Relaxed structures from a DFT study of these cases:
- the reaction Hf(acac)3* + F* + Hacac(g) → Hf(acac)4* + HF(g) at a top Hf atom (originally bonded to already come out onto the surface, 6.3 Å from its site, and has 6 F) on fluorinated monoclinic HfO2(-111), with 18.3 F per nm²
- the reaction Hf(acac)4* → Hf vacancy + Hf(acac)4(g) at a top Hf atom (originally bonded to already come out onto the surface, 6.3 Å from its site, and has 6 F) on fluorinated monoclinic HfO2(-111), with 18.3 F per nm²
- the reaction Hf* + 4 F* → Hf vacancy + HfF4(g) at a top Hf atom (originally bonded to already come out onto the surface, 6.3 Å from its site, and has 6 F) on fluorinated monoclinic HfO2(-111), with 18.3 F per nm²
- the reaction Hf* + 4 F* + 4 Hacac(g) → Hf vacancy + Hf(acac)4(g) + 4 HF(g) at a top Hf atom (originally bonded to already come out onto the surface, 6.3 Å from its site, and has 6 F) on fluorinated monoclinic HfO2(-111), with 18.3 F per nm²
- the reaction Hf(acac)3* + F* + Sn(acac)2(g) → Hf(acac)4* + SnF(acac)(g) at a top Hf atom (originally bonded to already come out onto the surface, 6.3 Å from its site, and has 6 F) on fluorinated monoclinic HfO2(-111), with 18.3 F per nm²
- the reaction Hf* + 4 F* + 4 Sn(acac)2(g) → Hf vacancy + Hf(acac)4(g) + 4 SnF(acac)(g) at a top Hf atom (originally bonded to already come out onto the surface, 6.3 Å from its site, and has 6 F) on fluorinated monoclinic HfO2(-111), with 18.3 F per nm²
- a top Hf atom (originally bonded to already come out onto the surface, 6.3 Å from its site, and has 6 F) carrying 3 acac (the surface has 3 F fewer) on fluorinated monoclinic HfO2(-111), with 18.3 F per nm²
- a top Hf atom (originally bonded to already come out onto the surface, 6.3 Å from its site, and has 6 F) carrying 4 acac (the surface has 4 F fewer) on fluorinated monoclinic HfO2(-111), with 18.3 F per nm²

They can include metastable forms and reference structures, such as a clean host or a free molecule. Learned potentials proposed many of the starting structures, and made any amorphous part.

A slab (C20F44H28Hf36O56), relaxed in r2SCAN+rVV10 with the first 48 atoms held:
184
Lattice="11.8704 0 0 -4.9449 11.0328 0 0 0 30" pbc="T T F"
F 9.338 1.95 6.002
F 3.736 5.632 6
F -1.868 9.308 6
F 6.496 1.331 6.55
F 0.893 5.012 6.549
F 7.156 8.689 6.55
F 2.478 2.904 6.79
F 8.741 6.584 6.793
F 3.136 10.257 6.793
F -0.059 2.375 6.91
F 6.208 6.051 6.912
F 0.603 9.726 6.913
F 7.902 3.656 7.112
F 2.297 7.333 7.113
F -3.308 11.009 7.113
F 10.588 0.273 7.436
F 4.982 3.952 7.436
F -0.624 7.63 7.437
O 4.238 0.622 7.831
Hf 9.644 2.478 7.787
O -1.368 4.301 7.831
Hf 4.039 6.155 7.787
O 4.898 7.978 7.832
Hf -1.566 9.832 7.787
Hf 6.326 0.195 8.047
Hf 0.721 3.875 8.045
Hf 6.986 7.552 8.046
Hf 3.796 2.488 8.232
Hf -1.809 6.166 8.234
Hf 4.457 9.844 8.233
F 8.348 0.873 8.5
F 2.743 4.551 8.499
F -2.862 8.229 8.502
Hf 0.484 0.349 8.714
Hf 6.749 4.027 8.713
Hf 1.143 7.705 8.713
F 1.806 2.053 8.871
O 5.873 2.157 8.941
F 8.072 5.729 8.873
O 0.267 5.835 8.941
F 2.467 9.407 8.875
O 6.533 9.512 8.942
O -0.677 2.062 9.205
O 5.588 5.74 9.205
O -0.017 9.419 9.206
O 8.494 3.226 9.455
O 2.889 6.904 9.455
O -2.716 10.583 9.456
O 3.829 2.93 10.17
O -1.791 6.584 10.163
O 4.463 10.25 10.195
O 6.609 0.194 10.504
O 0.999 3.88 10.494
O 7.261 7.583 10.488
O 0.217 0.243 10.817
O 6.478 3.929 10.828
O 0.875 7.612 10.816
Hf 5.499 1.977 11.109
Hf -0.102 5.64 11.097
Hf 6.149 9.352 11.133
O 4.208 0.421 11.259
Hf -0.286 2.295 11.307
O -1.392 4.086 11.315
Hf 5.981 6.004 11.292
O 4.863 7.789 11.274
Hf 0.371 9.673 11.31
O 9.587 1.682 11.494
Hf 8.537 3.484 11.514
Hf 2.931 7.146 11.491
Hf -2.676 10.856 11.501
O 4.042 5.363 11.553
O -1.576 9.05 11.563
Hf 2.76 3.771 11.722
Hf -2.845 7.464 11.697
Hf 8.372 0.102 11.754
O 1.843 1.856 11.944
O 8.017 5.559 11.981
O 2.41 9.189 12.043
O 1.655 5.579 12.327
O 7.216 1.874 12.362
O -3.979 9.269 12.379
O -1.182 6.502 12.609
O 4.44 2.838 12.681
O 5.152 10.269 12.729
O -0.294 2.245 13.283
O 6.016 6.344 13.352
O 0.425 10.054 13.379
O 8.589 3.687 13.596
O 3.282 7.354 13.591
O -2.402 11.001 13.635
O -3.218 7.272 13.834
O 2.353 3.615 13.916
O 3.018 10.969 13.924
F 0.749 7.462 13.965
Hf 1.343 1.78 14.126
Hf 7.71 5.427 14.111
Hf 2.13 9.086 14.135
F 6.248 3.814 14.232
F -0.006 5.08 14.418
Hf 7.744 2.025 14.49
Hf -3.483 9.23 14.543
F 5.539 1.409 14.621
Hf 1.967 5.686 14.577
Hf -1.227 6.804 14.612
F 6.238 8.707 14.628
F -4.754 10.981 14.554
Hf 4.317 3.303 14.668
Hf 5.046 10.794 14.747
O -1.46 8.803 14.798
O 3.995 5.254 14.927
O 9.564 1.586 14.98
Hf 4.879 7.062 14.993
Hf -0.731 10.681 15.023
F 3.273 1.653 15.331
F 3.917 9.132 15.318
F 9.316 5.519 15.477
F 6.593 5.985 15.729
F 1.041 9.672 15.742
F 2.399 7.329 15.777
F 0.766 2.13 15.935
F -2.686 10.552 15.976
F 7.739 3.381 16.1
F 8.114 8.266 16.228
F 7.217 1.106 16.336
F 1.774 4.841 16.288
F -0.241 6.808 16.296
O 4.898 3.274 16.684
O 5.468 10.692 16.799
F 4.913 7.406 16.883
O -0.467 11.023 17.112
H 2.256 3.046 17.266
H 0.058 3.463 17.413
H -0.714 5.016 17.487
H -1.944 8.838 17.501
H 0.884 0.428 17.613
C 4.253 3.686 17.737
H -0.276 8.379 17.73
H -4.011 9.713 17.742
Hf 7.556 2.34 17.994
O 9.538 2.867 17.985
C 5.935 10.568 17.978
C 2.977 3.006 18.077
C -0.392 4.172 18.105
H 3.204 1.949 18.239
C -1.087 8.973 18.161
C -0.652 10.396 18.201
C -4.46 10.611 18.167
O 7.036 4.337 18.32
H 6.955 6.99 18.407
O 8.122 0.393 18.482
C 4.735 4.721 18.533
C 6.075 5.109 18.638
C -1.581 3.577 18.742
O 5.748 1.814 18.814
H 0.335 4.545 18.823
H 2.528 3.427 18.975
H 4.009 5.254 19.133
C 5.153 10.37 19.129
C 6.462 6.432 19.209
H -1.319 8.587 19.151
H -4.196 10.69 19.22
C 3.825 10.719 19.319
H 5.601 7.007 19.54
C -0.468 10.998 19.465
C 5.119 1.167 19.718
H 7.187 6.295 20.015
H 5.682 9.984 19.99
O 7.984 2.553 20.115
C 9.999 3.782 20.097
H 2.216 9.751 20.286
H -0.858 10.458 20.317
C 3.106 10.318 20.57
C 8.893 3.214 20.72
H -1.171 4.353 20.689
H 4.58 2.751 20.994
H 7.705 0.182 21.089
C 5.08 1.781 21.081
H 3.725 9.716 21.233
H 6.098 1.987 21.414
H 4.55 1.162 21.802
C 8.709 3.349 22.204
H 7.762 3.857 22.403
H 8.64 2.355 22.651
H 9.52 3.9 22.676

A slab (C20F44H28Hf36O56), relaxed in r2SCAN+rVV10 with the first 48 atoms held:
184
Lattice="11.8704 0 0 -4.9449 11.0328 0 0 0 30" pbc="T T F"
F 9.338 1.95 6.002
F 3.736 5.632 6
F -1.868 9.308 6
F 6.496 1.331 6.55
F 0.893 5.012 6.549
F 7.156 8.689 6.55
F 2.478 2.904 6.79
F 8.741 6.584 6.793
F 3.136 10.257 6.793
F -0.059 2.375 6.91
F 6.208 6.051 6.912
F 0.603 9.726 6.913
F 7.902 3.656 7.112
F 2.297 7.333 7.113
F -3.308 11.009 7.113
F 10.588 0.273 7.436
F 4.982 3.952 7.436
F -0.624 7.63 7.437
O 4.238 0.622 7.831
Hf 9.644 2.478 7.787
O -1.368 4.301 7.831
Hf 4.039 6.155 7.787
O 4.898 7.978 7.832
Hf -1.566 9.832 7.787
Hf 6.326 0.195 8.047
Hf 0.721 3.875 8.045
Hf 6.986 7.552 8.046
Hf 3.796 2.488 8.232
Hf -1.809 6.166 8.234
Hf 4.457 9.844 8.233
F 8.348 0.873 8.5
F 2.743 4.551 8.499
F -2.862 8.229 8.502
Hf 0.484 0.349 8.714
Hf 6.749 4.027 8.713
Hf 1.143 7.705 8.713
F 1.806 2.053 8.871
O 5.873 2.157 8.941
F 8.072 5.729 8.873
O 0.267 5.835 8.941
F 2.467 9.407 8.875
O 6.533 9.512 8.942
O -0.677 2.062 9.205
O 5.588 5.74 9.205
O -0.017 9.419 9.206
O 8.494 3.226 9.455
O 2.889 6.904 9.455
O -2.716 10.583 9.456
O 3.804 2.922 10.172
O -1.798 6.54 10.171
O 4.465 10.264 10.179
O 6.581 0.197 10.493
O 0.976 3.855 10.488
O 7.272 7.583 10.487
O 0.226 0.234 10.79
O 6.466 3.937 10.821
O 0.874 7.616 10.816
Hf 5.473 1.986 11.11
Hf -0.093 5.622 11.093
Hf 6.143 9.348 11.129
O 4.865 7.785 11.237
O 4.187 0.425 11.283
Hf -0.335 2.233 11.318
Hf 5.982 6.007 11.291
Hf 0.369 9.673 11.32
O 9.559 1.69 11.473
Hf 8.51 3.5 11.521
O -1.357 4.043 11.461
O 4.04 5.363 11.546
Hf 2.931 7.152 11.485
Hf -2.686 10.842 11.505
O -1.58 9.055 11.555
Hf 8.345 0.108 11.723
Hf 2.746 3.79 11.726
Hf -2.848 7.458 11.696
O 1.754 1.897 12.013
O 8.026 5.563 11.971
O 2.43 9.208 12.02
O 7.193 1.909 12.33
O 1.658 5.583 12.312
O -3.967 9.282 12.382
O -1.145 6.523 12.591
O 4.394 2.84 12.679
O 5.13 10.251 12.672
O -0.405 1.513 13.315
O 6.034 6.36 13.334
O 0.488 10.088 13.372
O 8.545 3.709 13.586
O 3.307 7.371 13.551
O -2.396 10.995 13.659
O -3.178 7.255 13.817
O 8.011 0.042 13.884
O 2.308 3.621 13.923
F 0.821 7.498 13.94
Hf 1.38 1.701 14.125
Hf 7.705 5.444 14.135
Hf 2.242 9.141 14.117
F 6.195 3.834 14.198
F 0.033 5.055 14.369
Hf 7.66 2.074 14.492
Hf 10.172 0.092 14.575
F 5.484 1.432 14.596
Hf 1.988 5.742 14.597
Hf -1.174 6.792 14.578
F 6.392 8.644 14.592
Hf -3.409 9.19 14.58
Hf 4.263 3.341 14.671
O -1.371 8.784 14.738
O 4.002 5.303 14.877
Hf 4.908 7.15 14.963
Hf -0.654 10.669 15.046
F -4.588 10.893 14.973
O 9.472 1.772 15.056
F 4.126 9.24 15.092
F 3.229 1.651 15.353
F 9.366 5.525 15.461
F 6.579 6.02 15.726
F 2.538 7.438 15.746
F 1.132 9.696 15.726
F 0.662 2.292 15.821
F -2.491 10.455 16.047
F 7.661 3.515 16.071
F -0.06 6.793 16.196
F -3.585 8.176 16.247
F 1.85 4.909 16.318
F 7.113 1.243 16.353
O 4.798 3.323 16.685
O 5.297 10.853 16.706
F 4.953 7.513 16.851
O 4.612 0.034 17.119
H 2.153 3.007 17.276
H 0.818 0.438 17.406
H -0.017 3.613 17.375
H -4.165 9.717 17.545
H -0.695 5.203 17.557
H -0.086 8.435 17.62
H -1.79 8.833 17.584
C 4.133 3.7 17.739
C 5.829 10.675 17.842
Hf 7.496 2.505 17.988
O 9.465 3.08 17.976
C -4.555 10.643 17.968
C 2.89 2.954 18.073
C -0.414 4.305 18.116
H 3.16 1.901 18.186
C -0.869 8.981 18.152
C -0.503 10.425 18.204
O 6.88 4.479 18.285
O 8.092 0.597 18.509
C 4.567 4.752 18.538
C 5.891 5.192 18.649
H 6.782 7.084 18.555
C -1.626 3.744 18.745
O 5.705 1.941 18.835
H 0.346 4.591 18.84
H 2.444 3.32 18.996
C 5.104 10.48 19.038
H -4.247 10.71 19.01
H -0.986 8.554 19.147
H 3.823 5.237 19.157
C 6.228 6.496 19.292
C 3.817 10.897 19.311
C 4.569 -0.001 19.471
H 5.342 7.055 19.582
C 5.123 1.244 19.732
H 5.661 10.046 19.858
O 7.91 2.779 20.11
C 9.964 3.941 20.101
H 6.887 6.326 20.147
H -0.734 10.463 20.318
H 2.232 10.005 20.391
C 3.159 10.541 20.61
C 8.836 3.409 20.719
H -1.187 4.481 20.7
H 4.517 2.798 21.02
H 7.825 0.424 21.136
C 5.045 1.843 21.101
H 3.796 9.924 21.242
H 6.053 2.077 21.446
H 4.531 1.198 21.81
C 8.653 3.545 22.203
H 7.698 4.035 22.405
H 8.604 2.55 22.652
H 9.457 4.109 22.672

A slab (C20F44H28Hf36O56), relaxed in r2SCAN+rVV10 with the first 48 atoms held:
184
Lattice="11.8704 0 0 -4.9449 11.0328 0 0 0 30" pbc="T T F"
F 9.338 1.95 6.002
F 3.736 5.632 6
F -1.868 9.308 6
F 6.496 1.331 6.55
F 0.893 5.012 6.549
F 7.156 8.689 6.55
F 2.478 2.904 6.79
F 8.741 6.584 6.793
F 3.136 10.257 6.793
F -0.059 2.375 6.91
F 6.208 6.051 6.912
F 0.603 9.726 6.913
F 7.902 3.656 7.112
F 2.297 7.333 7.113
F -3.308 11.009 7.113
F 10.588 0.273 7.436
F 4.982 3.952 7.436
F -0.624 7.63 7.437
O 4.238 0.622 7.831
Hf 9.644 2.478 7.787
O -1.368 4.301 7.831
Hf 4.039 6.155 7.787
O 4.898 7.978 7.832
Hf -1.566 9.832 7.787
Hf 6.326 0.195 8.047
Hf 0.721 3.875 8.045
Hf 6.986 7.552 8.046
Hf 3.796 2.488 8.232
Hf -1.809 6.166 8.234
Hf 4.457 9.844 8.233
F 8.348 0.873 8.5
F 2.743 4.551 8.499
F -2.862 8.229 8.502
Hf 0.484 0.349 8.714
Hf 6.749 4.027 8.713
Hf 1.143 7.705 8.713
F 1.806 2.053 8.871
O 5.873 2.157 8.941
F 8.072 5.729 8.873
O 0.267 5.835 8.941
F 2.467 9.407 8.875
O 6.533 9.512 8.942
O -0.677 2.062 9.205
O 5.588 5.74 9.205
O -0.017 9.419 9.206
O 8.494 3.226 9.455
O 2.889 6.904 9.455
O -2.716 10.583 9.456
O 4.467 10.28 10.147
O 3.8 2.926 10.181
O -1.8 6.537 10.177
O 6.548 0.204 10.468
O 0.981 3.859 10.494
O 7.283 7.56 10.471
O 0.227 0.236 10.778
O 6.474 3.946 10.823
O 0.865 7.611 10.814
Hf 5.46 1.999 11.128
Hf -0.083 5.623 11.093
Hf 6.159 9.319 11.067
O 4.875 7.773 11.198
O 4.171 0.43 11.318
Hf -0.327 2.235 11.293
Hf 5.984 5.996 11.299
Hf 0.35 9.674 11.327
O 9.571 1.686 11.49
Hf 8.507 3.491 11.539
O -1.347 4.037 11.481
Hf 2.931 7.161 11.49
Hf -2.704 10.841 11.519
O 4.048 5.373 11.554
O -1.594 9.056 11.571
Hf 8.296 0.128 11.658
Hf -2.861 7.463 11.709
Hf 2.759 3.805 11.756
O 1.754 1.911 12.03
O 8.047 5.554 12.004
O 2.402 9.228 11.981
O 7.191 1.921 12.319
O 1.675 5.597 12.317
O -3.997 9.278 12.357
O -1.15 6.541 12.589
O 5.065 10.195 12.556
O 4.425 2.859 12.708
O -0.36 1.355 13.268
O 6.056 6.333 13.346
O 0.477 10.097 13.391
O 3.386 7.481 13.526
O 8.581 3.673 13.619
O -2.472 10.961 13.693
O 8.032 0.04 13.803
O 2.322 3.628 13.931
O -3.173 7.288 13.853
F 0.866 7.526 13.868
Hf 1.397 1.72 14.137
Hf 2.277 9.182 14.095
Hf 7.743 5.432 14.157
Hf 10.259 -0.001 14.333
F 0.025 5.018 14.288
F 6.251 3.825 14.359
Hf -1.131 6.809 14.546
F 6.339 8.717 14.482
Hf 7.753 2.038 14.593
F 5.558 1.438 14.705
Hf 4.288 3.365 14.727
Hf 1.936 5.737 14.683
Hf -3.426 9.211 14.655
O 3.985 5.333 14.847
O -1.376 8.776 14.851
Hf 4.913 7.149 14.956
O 9.565 1.579 15.096
Hf -0.639 10.676 15.095
F 4.15 9.347 15.198
F -4.691 10.888 15.217
F 3.238 1.627 15.298
F -2.439 5.564 15.457
F 0.596 2.447 15.717
F 6.624 6.049 15.725
F 2.627 7.436 15.732
F 1.167 9.675 15.724
F 0.212 6.706 16.028
F 7.921 3.441 16.134
F -2.502 10.496 16.095
F 8.098 8.321 16.33
F 1.894 4.816 16.35
F 7.322 1.201 16.451
O 4.564 3.344 16.728
F 4.984 7.475 16.852
O 4.663 0.052 17.101
H 2.04 2.906 17.393
H 0.496 1.343 17.477
H -0.271 8.478 17.562
H 0.012 4.81 17.848
H -1.94 8.995 17.773
C 3.994 3.655 17.854
H 2.146 8.867 17.855
C 10.464 0.581 18.049
O 9.865 1.711 18.012
H 5.402 9.471 17.979
H -4.409 10.677 18.035
Hf 7.883 2.462 18.149
C 4.848 10.396 18.064
C 0.081 0.623 18.176
C 2.755 2.913 18.211
O 6.777 4.318 18.168
H -1.036 6.165 18.181
C -0.937 9.065 18.201
C -0.469 10.487 18.221
O 9.318 4.1 18.258
H 3.042 1.876 18.411
C 3.51 10.348 18.489
C -0.573 5.291 18.637
C 4.519 4.616 18.699
C 5.874 4.996 18.722
H 6.683 6.927 18.729
H 3.539 8.197 18.689
C 2.835 9.026 18.689
O 7.783 0.347 18.786
O 5.922 1.967 18.823
H 2.285 3.325 19.103
C -1.639 4.348 19.086
H 0.311 0.981 19.186
H -0.939 8.63 19.198
H 3.859 5.035 19.447
H 0.093 5.597 19.442
C 4.673 0.071 19.455
C 6.312 6.215 19.473
H 2.242 9.052 19.605
C 5.349 1.271 19.711
H 5.502 6.681 20.031
H 7.145 5.964 20.134
O 8.234 2.627 20.21
H -0.608 10.55 20.321
C -1.598 3.799 20.388
C 9.253 3.014 20.893
H -0.786 4.08 21.044
C 5.435 1.754 21.127
H 5.237 2.828 21.146
H 6.463 1.621 21.472
H 4.748 1.231 21.789
C 9.257 2.569 22.324
H 9.209 1.478 22.36
H 8.36 2.945 22.822
H 10.138 2.913 22.863

A slab (C20F44H28Hf36O56), relaxed in r2SCAN+rVV10 with the first 48 atoms held:
184
Lattice="11.8704 0 0 -4.9449 11.0328 0 0 0 30" pbc="T T F"
F 9.338 1.95 6.002
F 3.736 5.632 6
F -1.868 9.308 6
F 6.496 1.331 6.55
F 0.893 5.012 6.549
F 7.156 8.689 6.55
F 2.478 2.904 6.79
F 8.741 6.584 6.793
F 3.136 10.257 6.793
F -0.059 2.375 6.91
F 6.208 6.051 6.912
F 0.603 9.726 6.913
F 7.902 3.656 7.112
F 2.297 7.333 7.113
F -3.308 11.009 7.113
F 10.588 0.273 7.436
F 4.982 3.952 7.436
F -0.624 7.63 7.437
O 4.238 0.622 7.831
Hf 9.644 2.478 7.787
O -1.368 4.301 7.831
Hf 4.039 6.155 7.787
O 4.898 7.978 7.832
Hf -1.566 9.832 7.787
Hf 6.326 0.195 8.047
Hf 0.721 3.875 8.045
Hf 6.986 7.552 8.046
Hf 3.796 2.488 8.232
Hf -1.809 6.166 8.234
Hf 4.457 9.844 8.233
F 8.348 0.873 8.5
F 2.743 4.551 8.499
F -2.862 8.229 8.502
Hf 0.484 0.349 8.714
Hf 6.749 4.027 8.713
Hf 1.143 7.705 8.713
F 1.806 2.053 8.871
O 5.873 2.157 8.941
F 8.072 5.729 8.873
O 0.267 5.835 8.941
F 2.467 9.407 8.875
O 6.533 9.512 8.942
O -0.677 2.062 9.205
O 5.588 5.74 9.205
O -0.017 9.419 9.206
O 8.494 3.226 9.455
O 2.889 6.904 9.455
O -2.716 10.583 9.456
O 4.467 10.28 10.147
O 3.8 2.926 10.181
O -1.8 6.537 10.178
O 6.548 0.204 10.468
O 0.981 3.859 10.494
O 7.283 7.56 10.471
O 0.227 0.236 10.778
O 6.474 3.946 10.823
O 0.865 7.611 10.814
Hf 5.46 1.998 11.128
Hf -0.084 5.623 11.093
Hf 6.159 9.319 11.067
O 4.875 7.773 11.197
O 4.171 0.429 11.318
Hf -0.327 2.235 11.293
Hf 5.984 5.996 11.299
Hf 0.35 9.674 11.327
O 9.571 1.686 11.49
Hf 8.507 3.491 11.539
O -1.347 4.037 11.481
Hf 2.931 7.161 11.49
Hf -2.704 10.84 11.519
O 4.048 5.372 11.554
O -1.594 9.056 11.571
Hf 8.296 0.128 11.658
Hf -2.862 7.464 11.709
Hf 2.76 3.804 11.756
O 1.753 1.91 12.03
O 8.047 5.554 12.004
O 2.402 9.229 11.981
O 7.191 1.921 12.319
O 1.675 5.597 12.318
O -3.997 9.278 12.357
O -1.151 6.542 12.59
O 5.064 10.195 12.556
O 4.425 2.859 12.708
O -0.36 1.355 13.268
O 6.055 6.334 13.346
O 0.477 10.097 13.391
O 3.386 7.481 13.525
O 8.581 3.673 13.62
O -2.472 10.96 13.694
O 8.032 0.04 13.803
O 2.322 3.627 13.93
O -3.173 7.288 13.853
F 0.866 7.525 13.869
Hf 1.396 1.72 14.137
Hf 2.277 9.182 14.095
Hf 7.742 5.433 14.156
Hf 10.258 0 14.332
F 0.025 5.018 14.289
F 6.251 3.824 14.358
Hf -1.132 6.808 14.546
F 6.339 8.717 14.482
Hf 7.752 2.038 14.593
F 5.558 1.437 14.703
Hf 4.288 3.365 14.726
Hf 1.936 5.736 14.681
Hf -3.426 9.211 14.656
O 3.985 5.333 14.845
O -1.376 8.776 14.851
Hf 4.913 7.149 14.957
O 9.564 1.579 15.097
Hf -0.639 10.676 15.095
F 4.15 9.348 15.199
F -4.691 10.889 15.217
F 3.238 1.628 15.299
F -2.44 5.564 15.458
F 0.595 2.447 15.716
F 6.623 6.049 15.725
F 2.627 7.437 15.732
F 1.167 9.675 15.724
F 0.212 6.705 16.029
F 7.916 3.439 16.136
F -2.502 10.496 16.095
F 1.897 4.815 16.348
F 8.097 8.321 16.331
F 7.321 1.198 16.45
O 4.571 3.342 16.726
F 4.982 7.474 16.853
O 4.665 0.052 17.102
H 2.046 2.898 17.384
H 0.493 1.337 17.474
H -0.255 8.476 17.564
H 0.017 4.8 17.846
H 2.179 8.837 17.838
H -1.928 8.986 17.763
C 3.998 3.651 17.852
O 9.862 1.703 18.009
H 5.405 9.464 17.997
H -4.407 10.675 18.042
C 10.463 0.574 18.053
Hf 7.881 2.456 18.15
C 4.849 10.388 18.076
C 0.08 0.621 18.178
C 2.758 2.908 18.205
O 6.78 4.316 18.178
H -1.034 6.154 18.174
C -0.928 9.06 18.197
C -0.466 10.484 18.22
O 9.319 4.093 18.258
H 3.046 1.872 18.408
C 3.508 10.34 18.493
C -0.57 5.281 18.633
C 4.519 4.612 18.699
C 5.874 4.994 18.727
H 6.668 6.931 18.728
H 3.545 8.194 18.733
C 2.836 9.017 18.694
O 7.778 0.339 18.782
O 5.922 1.966 18.828
H 2.284 3.322 19.094
C -1.635 4.338 19.083
H 0.31 0.985 19.186
H -0.935 8.626 19.195
H 3.856 5.032 19.444
H 0.095 5.59 19.439
C 4.674 0.067 19.455
C 6.306 6.217 19.474
H 2.21 9.055 19.587
C 5.345 1.27 19.713
H 5.494 6.678 20.035
H 7.143 5.974 20.132
O 8.24 2.615 20.211
H -0.608 10.545 20.32
C -1.588 3.783 20.383
C 9.264 2.998 20.89
H -0.773 4.061 21.036
C 5.414 1.764 21.127
H 5.141 2.821 21.138
H 6.451 1.705 21.461
H 4.768 1.201 21.798
H 9.226 1.455 22.349
C 9.276 2.546 22.319
H 8.384 2.921 22.825
H 10.161 2.885 22.853

A slab (C20F44H28Hf36O56), relaxed in r2SCAN+rVV10 with the first 48 atoms held:
184
Lattice="11.8704 0 0 -4.9449 11.0328 0 0 0 30" pbc="T T F"
F 9.338 1.95 6.002
F 3.736 5.632 6
F -1.868 9.308 6
F 6.496 1.331 6.55
F 0.893 5.012 6.549
F 7.156 8.689 6.55
F 2.478 2.904 6.79
F 8.741 6.584 6.793
F 3.136 10.257 6.793
F -0.059 2.375 6.91
F 6.208 6.051 6.912
F 0.603 9.726 6.913
F 7.902 3.656 7.112
F 2.297 7.333 7.113
F -3.308 11.009 7.113
F 10.588 0.273 7.436
F 4.982 3.952 7.436
F -0.624 7.63 7.437
O 4.238 0.622 7.831
Hf 9.644 2.478 7.787
O -1.368 4.301 7.831
Hf 4.039 6.155 7.787
O 4.898 7.978 7.832
Hf -1.566 9.832 7.787
Hf 6.326 0.195 8.047
Hf 0.721 3.875 8.045
Hf 6.986 7.552 8.046
Hf 3.796 2.488 8.232
Hf -1.809 6.166 8.234
Hf 4.457 9.844 8.233
F 8.348 0.873 8.5
F 2.743 4.551 8.499
F -2.862 8.229 8.502
Hf 0.484 0.349 8.714
Hf 6.749 4.027 8.713
Hf 1.143 7.705 8.713
F 1.806 2.053 8.871
O 5.873 2.157 8.941
F 8.072 5.729 8.873
O 0.267 5.835 8.941
F 2.467 9.407 8.875
O 6.533 9.512 8.942
O -0.677 2.062 9.205
O 5.588 5.74 9.205
O -0.017 9.419 9.206
O 8.494 3.226 9.455
O 2.889 6.904 9.455
O -2.716 10.583 9.456
O 3.8 2.905 10.185
O -1.795 6.58 10.163
O 4.477 10.298 10.17
O 6.61 0.19 10.504
O 1.006 3.868 10.504
O 7.254 7.561 10.48
O 0.212 0.268 10.806
O 6.477 3.939 10.815
O 0.88 7.617 10.82
Hf 5.486 1.984 11.113
Hf -0.106 5.649 11.091
Hf 6.152 9.337 11.101
O 4.206 0.419 11.244
O 4.855 7.777 11.214
Hf -0.268 2.305 11.258
O -1.383 4.083 11.287
Hf 5.961 5.994 11.292
Hf 0.372 9.681 11.326
Hf 8.54 3.5 11.519
O 4.02 5.355 11.55
Hf 2.931 7.155 11.482
Hf -2.673 10.857 11.513
O 9.663 1.692 11.623
O -1.568 9.049 11.558
Hf 8.375 0.105 11.739
Hf -2.863 7.486 11.7
Hf 2.783 3.75 11.789
O 7.997 5.549 11.994
O 2.438 9.21 12.036
O 1.751 1.845 12.051
O 7.237 1.903 12.299
O 1.637 5.581 12.326
O -3.967 9.288 12.309
O -1.2 6.519 12.599
O 5.09 10.151 12.65
O 4.48 2.837 12.699
F -0.177 2.616 13.338
O 5.951 6.335 13.358
O 0.47 10.057 13.386
O 8.706 3.689 13.604
O 3.282 7.317 13.563
O -2.249 10.997 13.607
O -3.234 7.34 13.815
O 8.055 0.03 13.942
O 2.397 3.672 13.94
F 0.74 7.509 13.932
Hf 7.66 5.407 14.088
Hf 2.162 9.113 14.124
O 0.197 0.088 14.242
Hf 1.473 1.67 14.251
Hf 7.69 2.12 14.442
F -0.034 5.166 14.411
O 6.436 3.796 14.501
Hf 1.982 5.683 14.484
Hf -3.518 9.369 14.527
Hf -1.275 6.879 14.566
F 6.245 8.74 14.582
Hf 5.205 10.767 14.634
F 5.664 1.337 14.705
F 9.753 1.689 14.8
Hf 4.495 3.397 14.76
O -1.47 8.85 14.861
Hf 4.87 7.082 15.036
O 3.959 5.309 15.05
Hf -0.686 10.683 15.103
F 3.988 9.117 15.235
F 3.363 1.698 15.274
F 9.303 5.544 15.436
F 6.649 6.196 15.734
F 2.386 7.382 15.696
F 1.196 9.82 15.744
F 0.809 2.336 15.913
F -2.806 10.794 15.914
F -3.738 8.437 16.213
F -0.156 6.917 16.271
F 7.694 1.983 16.36
F 1.464 5.095 16.359
F 5.528 10.663 16.541
F 4.853 3.242 16.646
O 4.78 7.351 17.037
O -0.556 10.775 17.127
H 8.012 5.728 17.664
H 7.727 3.962 17.752
H 3.055 1.971 17.884
H 7.255 8 17.997
H 3.638 9.789 18.004
H 0.823 1.398 18.055
Hf 0.64 6.157 18.106
C 9.735 4.596 18.214
C 8.254 4.809 18.193
O -1.41 5.652 18.163
C 5.261 7.298 18.237
O 1.821 7.966 18.191
H 6.079 9.253 18.198
H 2.113 10.632 18.171
H 9.608 2.468 18.33
O 2.765 5.677 18.35
C -1.141 11.03 18.257
C 10.269 3.323 18.354
O -0.604 8.087 18.373
H 4.665 1.906 18.536
C 3.679 1.443 18.608
C -0.244 3.135 18.619
C 6.354 8.259 18.557
O 0.615 4.083 18.663
C 2.836 10.011 18.711
C 0.254 1.757 18.915
H 11.304 1.063 19.089
C 2.15 8.746 19.117
C -1.602 10.075 19.144
H 7.901 4.913 19.225
C 3.642 5.642 19.243
C 4.815 6.432 19.221
C -1.385 8.666 19.155
H 3.269 1.58 19.606
H 6.567 8.286 19.624
H 3.229 10.57 19.559
H -2.967 7.373 19.666
H 0.921 1.782 19.777
H -2.154 10.467 19.988
H 5.396 6.432 20.135
O 0.744 6.415 20.167
C -2.138 7.862 20.184
H 4.142 3.904 20.35
H 2.424 4.348 20.437
C 3.438 4.738 20.432
C 1.876 8.476 20.481
H -1.511 7.069 20.587
C 1.215 7.347 20.927
H -2.544 8.482 20.982
H 2.218 9.188 21.219
H 3.66 5.257 21.366
C 0.993 7.12 22.391
H -0.08 7.068 22.589
H 1.412 6.151 22.672
H 1.435 7.903 23.004
